Relaxed structures from a DFT study of interstitial H at the Ga core of the 30° Shockley partial in GaAs (F-43m)

They can include metastable forms and reference structures, such as a clean host or a free molecule. Learned potentials proposed many of the starting structures, and made any amorphous part.

The defect in the perfect supercell (As288Ga288H, charge -1), relaxed in r2SCAN:
577
Lattice="20.8284 -19.6372 0 20.8284 19.6372 0 0 0 16.0337" pbc="T T T"
As 20.829 -17.185 0.001
Ga 23.141 -16.368 0.001
As 16.201 -13.906 0.001
As 23.142 -13.913 0.001
Ga 18.515 -13.091 0
Ga 25.455 -13.096 0
As 11.571 -10.635 0
As 18.515 -10.636 0.001
As 25.455 -10.642 0.001
Ga 13.885 -9.818 0
Ga 20.829 -9.82 0
As 13.885 -7.364 0
As 20.829 -7.366 0
As 27.77 -7.373 0.001
Ga 9.256 -6.545 0
Ga 16.2 -6.547 0
Ga 23.145 -6.549 0
As 9.257 -4.091 0
As 16.2 -4.093 0
As 23.145 -4.094 -0.001
As 30.069 -4.117 0.009
As 37.045 -4.118 0.01
Ga 4.626 -3.274 0
Ga 11.571 -3.273 0
Ga 18.515 -3.276 0
As 4.628 -0.82 0
As 11.572 -0.819 0
As 18.516 -0.822 0
As 25.459 -0.822 0
As 32.383 -0.78 0.027
As 39.347 -0.821 -0.001
Ga 6.942 -0.001 0
Ga 13.886 0 0
Ga 20.83 -0.004 -0.001
Ga 27.777 -0.006 0.001
As 6.943 2.452 0
As 13.886 2.453 0
As 20.83 2.451 0
As 27.774 2.452 0
As 34.715 2.461 0.002
Ga 9.257 3.274 0
Ga 16.201 3.272 -0.001
Ga 23.145 3.269 0
Ga 30.087 3.277 0.001
Ga 37.028 3.276 -0.002
As 9.258 5.725 -0.001
As 16.2 5.723 -0.001
As 23.143 5.724 0
As 30.084 5.733 0.001
Ga 18.513 6.544 0
Ga 25.457 6.543 0
Ga 32.4 6.547 0
Ga 11.573 6.553 0
As 18.512 8.996 0
As 25.457 8.999 0
Ga 13.892 9.834 0.008
Ga 20.824 9.815 0
Ga 27.769 9.819 0
As 20.826 12.27 -0.001
As 27.77 12.274 0
Ga 16.173 13.058 0.009
Ga 23.138 13.088 0
As 23.142 15.543 0
Ga 18.517 16.357 0.006
Ga 20.828 19.632 0.003
Ga 32.352 -3.24 0.082
Ga 19.668 -16.369 2.004
As 19.67 -13.913 2.005
As 26.615 -13.912 2.004
Ga 15.042 -13.091 2.005
Ga 21.984 -13.095 2.004
As 15.042 -10.636 2.005
As 21.985 -10.64 2.005
As 28.931 -10.639 2.002
Ga 10.413 -9.818 2.004
Ga 17.357 -9.819 2.005
Ga 24.3 -9.822 2.004
As 10.414 -7.363 2.004
As 17.357 -7.365 2.005
As 24.3 -7.367 2.005
As 31.248 -7.368 1.997
Ga 26.617 -6.551 2.002
Ga 33.58 -6.579 1.984
Ga 12.728 -6.546 2.004
Ga 19.672 -6.549 2.004
As 5.785 -4.091 2.004
As 12.728 -4.092 2.004
As 19.672 -4.095 2.004
As 26.608 -4.095 2.008
As 33.558 -4.118 2.02
Ga 8.099 -3.273 2.004
Ga 15.043 -3.274 2.004
Ga 21.988 -3.277 2.003
Ga 28.923 -3.279 2.005
Ga 35.866 -3.277 1.995
As 1.16 -0.821 2.006
As 8.1 -0.819 2.004
As 15.043 -0.82 2.004
As 21.987 -0.822 2.004
As 28.927 -0.82 2.009
As 35.869 -0.82 2.001
Ga 3.472 -0.002 2.006
Ga 10.414 0 2.004
Ga 17.358 -0.003 2.003
Ga 24.302 -0.005 2.004
Ga 31.236 0.027 2.014
Ga 38.184 -0.007 2.001
As 17.358 2.45 2.003
As 3.472 2.453 2.005
As 10.415 2.453 2.004
As 24.302 2.451 2.004
As 31.234 2.477 2.017
As 38.184 2.451 2.003
Ga 5.786 3.272 2.004
Ga 12.729 3.273 2.004
Ga 19.672 3.269 2.004
Ga 26.617 3.269 2.004
Ga 33.555 3.276 2.004
As 12.731 5.725 2.003
As 19.672 5.723 2.004
As 26.614 5.726 2.004
As 33.556 5.732 2.006
Ga 8.102 6.545 2.003
Ga 15.048 6.537 2.01
Ga 21.986 6.543 2.004
Ga 28.927 6.548 2.005
As 15.047 8.984 2.008
As 21.985 8.997 2.003
As 28.927 9.003 2.004
Ga 10.421 9.818 1.998
Ga 17.356 9.809 2.009
Ga 24.298 9.817 2.004
As 17.359 12.263 2.006
As 24.299 12.271 2.003
Ga 19.668 13.086 2.005
Ga 26.611 13.092 2.003
As 19.678 15.542 2.008
Ga 21.988 16.361 2.007
As 20.827 -17.186 4.008
Ga 23.141 -16.367 4.008
As 16.198 -13.913 4.008
As 23.143 -13.912 4.008
Ga 18.512 -13.095 4.008
Ga 25.458 -13.093 4.008
As 11.57 -10.635 4.009
As 18.513 -10.64 4.009
As 25.459 -10.639 4.008
Ga 13.884 -9.819 4.009
Ga 20.828 -9.822 4.009
Ga 27.775 -9.821 4.006
As 13.885 -7.364 4.009
As 20.828 -7.368 4.009
As 27.775 -7.367 4.008
Ga 23.143 -6.55 4.009
Ga 30.094 -6.552 4.001
Ga 9.256 -6.545 4.008
Ga 16.199 -6.547 4.008
As 9.257 -4.091 4.008
As 16.199 -4.093 4.008
As 23.14 -4.095 4.01
As 30.086 -4.096 4.008
As 37.025 -4.097 4.004
Ga 4.629 -3.274 4.01
Ga 11.571 -3.273 4.008
Ga 18.515 -3.277 4.007
Ga 25.455 -3.277 4.011
Ga 32.404 -3.28 4.01
As 4.63 -0.82 4.01
As 11.572 -0.82 4.008
As 18.515 -0.824 4.007
As 25.454 -0.822 4.011
As 32.395 -0.82 4.008
As 39.341 -0.822 4.008
Ga 6.943 0 4.009
Ga 13.887 -0.002 4.008
Ga 20.829 -0.004 4.007
Ga 27.77 -0.005 4.009
Ga 34.711 -0.007 4.006
As 20.83 2.45 4.007
As 6.944 2.453 4.009
As 13.887 2.451 4.008
As 27.77 2.453 4.01
As 34.711 2.451 4.008
Ga 9.258 3.273 4.009
Ga 16.204 3.264 4.011
Ga 23.144 3.269 4.007
Ga 30.08 3.285 4.016
Ga 37.025 3.268 4.007
As 9.259 5.726 4.008
As 16.206 5.714 4.012
As 23.144 5.724 4.007
As 30.081 5.738 4.013
Ga 11.575 6.545 4.008
Ga 18.517 6.539 4.01
Ga 25.457 6.544 4.008
Ga 32.398 6.548 4.01
As 11.575 8.997 4.007
As 18.518 8.992 4.011
As 25.457 8.999 4.008
Ga 13.894 9.809 4.008
Ga 20.829 9.814 4.009
Ga 27.769 9.822 4.007
As 13.888 12.263 4.01
As 20.83 12.269 4.009
As 27.77 12.275 4.007
Ga 16.199 13.083 4.007
Ga 23.142 13.088 4.009
As 23.145 15.543 4.011
Ga 18.51 16.358 4.008
Ga 20.826 19.633 4.008
Ga 19.669 -16.369 6.013
As 19.67 -13.913 6.013
As 26.615 -13.911 6.013
Ga 15.041 -13.095 6.013
Ga 21.985 -13.095 6.013
As 15.041 -10.639 6.013
As 21.986 -10.64 6.013
As 28.931 -10.638 6.013
Ga 10.412 -9.816 6.013
Ga 17.355 -9.821 6.013
Ga 24.301 -9.822 6.013
As 10.413 -7.362 6.013
As 17.355 -7.367 6.013
As 24.302 -7.367 6.013
As 31.245 -7.367 6.013
Ga 26.619 -6.55 6.013
Ga 33.562 -6.553 6.013
Ga 12.728 -6.545 6.013
Ga 19.67 -6.55 6.013
As 5.788 -4.091 6.013
As 12.728 -4.092 6.013
As 19.669 -4.095 6.013
As 26.615 -4.095 6.013
As 33.558 -4.096 6.013
Ga 8.101 -3.273 6.013
Ga 15.043 -3.275 6.013
Ga 21.983 -3.277 6.013
Ga 28.932 -3.278 6.013
Ga 35.873 -3.28 6.013
As 1.157 -0.821 6.013
As 8.102 -0.819 6.013
As 15.044 -0.821 6.013
As 21.983 -0.823 6.013
As 28.928 -0.821 6.013
As 35.869 -0.823 6.013
Ga 3.47 -0.002 6.013
Ga 10.416 0 6.013
Ga 17.36 -0.008 6.013
Ga 24.297 -0.003 6.013
Ga 31.246 -0.006 6.012
Ga 38.182 -0.006 6.013
As 17.362 2.443 6.013
As 3.471 2.453 6.013
As 10.416 2.453 6.013
As 24.298 2.452 6.013
As 31.24 2.454 6.013
As 38.183 2.451 6.013
Ga 5.786 3.272 6.013
Ga 12.731 3.271 6.013
Ga 19.674 3.267 6.013
Ga 26.613 3.271 6.013
Ga 33.555 3.269 6.013
As 12.731 5.724 6.013
As 19.675 5.72 6.013
As 26.613 5.727 6.013
As 33.555 5.726 6.013
Ga 8.103 6.545 6.013
Ga 15.048 6.538 6.013
Ga 21.988 6.542 6.013
Ga 28.923 6.557 6.013
As 15.047 8.99 6.013
As 21.988 8.996 6.013
As 28.925 9.009 6.013
Ga 10.421 9.816 6.013
Ga 17.359 9.813 6.013
Ga 24.301 9.816 6.013
As 17.358 12.269 6.013
As 24.302 12.271 6.013
Ga 19.671 13.086 6.013
Ga 26.613 13.091 6.013
As 19.67 15.542 6.013
Ga 21.983 16.361 6.013
As 20.827 -17.186 8.017
Ga 23.141 -16.367 8.017
As 16.198 -13.913 8.017
As 23.143 -13.912 8.017
Ga 18.512 -13.095 8.017
Ga 25.458 -13.093 8.017
As 11.57 -10.635 8.016
As 18.513 -10.64 8.017
As 25.459 -10.639 8.017
Ga 13.884 -9.819 8.016
Ga 20.827 -9.822 8.016
Ga 27.775 -9.821 8.019
As 13.885 -7.364 8.017
As 20.828 -7.368 8.016
As 27.775 -7.366 8.018
Ga 23.143 -6.55 8.016
Ga 30.094 -6.552 8.024
Ga 9.256 -6.545 8.017
Ga 16.199 -6.547 8.017
As 9.257 -4.091 8.017
As 16.199 -4.093 8.017
As 23.14 -4.095 8.015
As 30.086 -4.096 8.017
As 37.025 -4.096 8.022
Ga 4.629 -3.274 8.016
Ga 11.571 -3.273 8.017
Ga 18.515 -3.277 8.018
Ga 25.455 -3.277 8.015
Ga 32.404 -3.28 8.014
As 4.63 -0.82 8.016
As 11.572 -0.82 8.017
As 18.515 -0.824 8.018
As 25.454 -0.822 8.015
As 32.395 -0.82 8.017
As 39.341 -0.823 8.018
Ga 6.944 -0.001 8.016
Ga 13.887 -0.001 8.017
Ga 20.829 -0.004 8.018
Ga 27.769 -0.005 8.016
Ga 34.711 -0.008 8.019
As 20.83 2.45 8.018
As 6.944 2.453 8.017
As 13.887 2.451 8.017
As 27.77 2.453 8.015
As 34.711 2.451 8.018
Ga 9.259 3.273 8.017
Ga 16.204 3.264 8.015
Ga 23.144 3.269 8.018
Ga 30.08 3.285 8.008
Ga 37.025 3.268 8.018
As 9.259 5.726 8.017
As 16.205 5.714 8.014
As 23.144 5.724 8.018
As 30.081 5.738 8.012
Ga 11.575 6.545 8.018
Ga 18.517 6.539 8.015
Ga 25.457 6.544 8.018
Ga 32.398 6.548 8.015
As 11.575 8.998 8.018
As 18.518 8.993 8.015
As 25.457 8.999 8.018
Ga 13.894 9.81 8.017
Ga 20.829 9.814 8.016
Ga 27.769 9.822 8.018
As 13.887 12.263 8.016
As 20.83 12.269 8.017
As 27.77 12.275 8.018
Ga 16.199 13.084 8.019
Ga 23.142 13.088 8.016
As 23.145 15.543 8.015
Ga 18.51 16.358 8.017
Ga 20.826 19.633 8.017
Ga 19.668 -16.369 10.022
As 19.67 -13.913 10.021
As 26.615 -13.912 10.021
Ga 15.042 -13.091 10.021
Ga 21.984 -13.095 10.021
As 15.042 -10.636 10.02
As 21.985 -10.64 10.02
As 28.931 -10.639 10.023
Ga 10.413 -9.818 10.021
Ga 17.357 -9.819 10.021
Ga 24.3 -9.822 10.021
As 10.414 -7.363 10.021
As 17.357 -7.365 10.021
As 24.3 -7.367 10.02
As 31.248 -7.368 10.028
Ga 26.617 -6.551 10.023
Ga 33.58 -6.579 10.041
Ga 12.728 -6.546 10.021
Ga 19.672 -6.549 10.021
As 5.785 -4.091 10.021
As 12.728 -4.092 10.021
As 19.672 -4.095 10.022
As 26.608 -4.095 10.018
As 33.558 -4.118 10.005
Ga 8.099 -3.273 10.021
Ga 15.043 -3.274 10.021
Ga 21.988 -3.277 10.022
Ga 28.923 -3.279 10.02
Ga 35.866 -3.277 10.031
As 1.16 -0.821 10.019
As 8.1 -0.819 10.021
As 15.043 -0.82 10.022
As 21.987 -0.822 10.022
As 28.927 -0.82 10.016
As 35.868 -0.82 10.025
Ga 3.472 -0.002 10.02
Ga 10.414 0 10.021
Ga 17.358 -0.003 10.022
Ga 24.302 -0.005 10.022
Ga 31.236 0.027 10.011
Ga 38.183 -0.007 10.024
As 17.358 2.45 10.022
As 3.472 2.453 10.02
As 10.415 2.453 10.021
As 24.302 2.451 10.021
As 31.234 2.477 10.008
As 38.183 2.451 10.022
Ga 5.786 3.272 10.021
Ga 12.729 3.273 10.021
Ga 19.673 3.269 10.022
Ga 26.617 3.27 10.021
Ga 33.555 3.276 10.021
As 12.73 5.725 10.022
As 19.672 5.723 10.022
As 26.614 5.726 10.021
As 33.556 5.732 10.019
Ga 8.102 6.545 10.022
Ga 15.048 6.537 10.015
Ga 21.986 6.543 10.022
Ga 28.927 6.548 10.021
As 15.047 8.984 10.018
As 21.985 8.997 10.022
As 28.927 9.003 10.021
Ga 10.421 9.818 10.027
Ga 17.356 9.81 10.017
Ga 24.298 9.817 10.022
As 17.359 12.263 10.02
As 24.299 12.271 10.022
Ga 19.668 13.086 10.02
Ga 26.611 13.092 10.022
As 19.678 15.542 10.017
Ga 21.988 16.361 10.018
Ga 32.352 -3.24 11.943
As 20.829 -17.185 12.025
Ga 23.141 -16.368 12.024
As 16.2 -13.906 12.025
As 23.142 -13.913 12.025
Ga 18.514 -13.091 12.025
Ga 25.455 -13.096 12.025
As 11.571 -10.635 12.025
As 18.514 -10.636 12.025
As 25.455 -10.642 12.024
Ga 13.885 -9.818 12.025
Ga 20.829 -9.82 12.025
Ga 27.77 -9.826 12.029
As 13.885 -7.364 12.025
As 20.829 -7.366 12.025
As 27.77 -7.373 12.025
Ga 9.256 -6.545 12.025
Ga 16.2 -6.547 12.025
Ga 23.145 -6.549 12.025
As 9.257 -4.091 12.025
As 16.2 -4.093 12.025
As 23.145 -4.094 12.026
As 30.07 -4.117 12.016
As 37.045 -4.118 12.015
Ga 4.626 -3.274 12.025
Ga 11.571 -3.273 12.025
Ga 18.515 -3.276 12.025
Ga 25.462 -3.278 12.028
As 4.628 -0.82 12.025
As 11.572 -0.819 12.025
As 18.516 -0.822 12.026
As 25.46 -0.822 12.025
As 32.383 -0.78 11.997
As 39.347 -0.821 12.027
Ga 6.942 -0.001 12.025
Ga 13.886 0 12.025
Ga 20.83 -0.004 12.026
Ga 27.777 -0.006 12.024
Ga 34.709 0 12.033
As 6.943 2.453 12.025
As 13.886 2.453 12.026
As 20.83 2.451 12.026
As 27.774 2.452 12.025
As 34.715 2.46 12.023
Ga 9.257 3.274 12.025
Ga 16.201 3.272 12.026
Ga 23.145 3.269 12.026
Ga 30.087 3.277 12.024
Ga 37.028 3.276 12.027
As 9.258 5.726 12.026
As 16.2 5.723 12.026
As 23.143 5.724 12.026
As 30.084 5.733 12.025
Ga 18.513 6.544 12.025
Ga 25.457 6.543 12.026
Ga 32.399 6.547 12.025
Ga 11.573 6.553 12.026
As 11.576 9.002 12.031
As 18.512 8.996 12.026
As 25.457 8.999 12.026
Ga 13.892 9.835 12.018
Ga 20.824 9.815 12.025
Ga 27.769 9.819 12.025
As 20.826 12.27 12.027
As 27.77 12.274 12.025
Ga 16.173 13.059 12.017
Ga 23.138 13.088 12.026
As 23.142 15.543 12.025
Ga 18.517 16.357 12.019
Ga 20.828 19.632 12.022
Ga 30.094 -6.578 12.053
As 13.864 12.271 12.066
Ga 19.68 -16.354 14.03
As 19.677 -13.902 14.03
As 26.608 -13.92 14.029
Ga 15.042 -13.091 14.03
Ga 21.989 -13.088 14.03
As 28.924 -10.651 14.03
As 15.043 -10.636 14.03
As 21.988 -10.635 14.03
Ga 10.413 -9.818 14.03
Ga 17.357 -9.819 14.03
Ga 24.302 -9.82 14.03
Ga 31.234 -9.802 14.03
As 10.414 -7.363 14.03
As 17.357 -7.365 14.03
As 24.302 -7.365 14.03
As 31.289 -7.365 14.029
Ga 26.62 -6.551 14.03
Ga 12.728 -6.546 14.03
Ga 19.672 -6.548 14.03
Ga 33.558 -6.255 14.03
As 5.785 -4.092 14.03
As 12.728 -4.091 14.03
As 19.672 -4.094 14.03
As 26.622 -4.095 14.03
As 33.558 -3.584 14.029
Ga 8.099 -3.273 14.029
Ga 15.043 -3.274 14.03
Ga 21.988 -3.277 14.03
Ga 28.942 -3.276 14.029
Ga 35.968 -3.241 14.03
H 33.559 -1.921 14.029
As 1.155 -0.823 14.03
As 8.1 -0.819 14.03
As 15.043 -0.82 14.03
As 21.988 -0.822 14.03
As 28.933 -0.819 14.029
As 35.904 -0.781 14.03
Ga 3.467 -0.005 14.03
Ga 10.414 0.001 14.03
Ga 17.358 -0.003 14.03
Ga 24.304 -0.004 14.029
Ga 31.252 0.001 14.029
Ga 38.198 0.026 14.03
As 3.468 2.449 14.03
As 10.415 2.454 14.03
As 17.358 2.45 14.03
As 24.302 2.451 14.03
As 31.24 2.461 14.029
As 38.201 2.476 14.03
Ga 5.781 3.267 14.03
Ga 12.729 3.276 14.03
Ga 19.673 3.27 14.03
Ga 26.618 3.269 14.029
Ga 33.557 3.274 14.029
As 12.729 5.728 14.03
As 19.672 5.724 14.03
As 26.615 5.725 14.03
As 33.556 5.73 14.029
Ga 8.093 6.539 14.03
Ga 21.985 6.543 14.03
Ga 28.928 6.548 14.029
Ga 15.043 6.552 14.03
As 15.037 9.001 14.03
As 21.984 8.998 14.03
As 28.927 9.003 14.03
Ga 17.349 9.816 14.03
Ga 24.297 9.816 14.03
As 17.349 12.268 14.03
As 24.299 12.271 14.03
Ga 19.659 13.085 14.03
Ga 26.611 13.091 14.03
As 19.67 15.541 14.029
Ga 21.981 16.36 14.03
Ga 27.77 -9.826 16.03
Ga 30.094 -6.578 16.006
Ga 25.462 -3.278 16.031
Ga 34.71 0 16.026
As 11.576 9.002 16.028
As 13.864 12.27 15.993
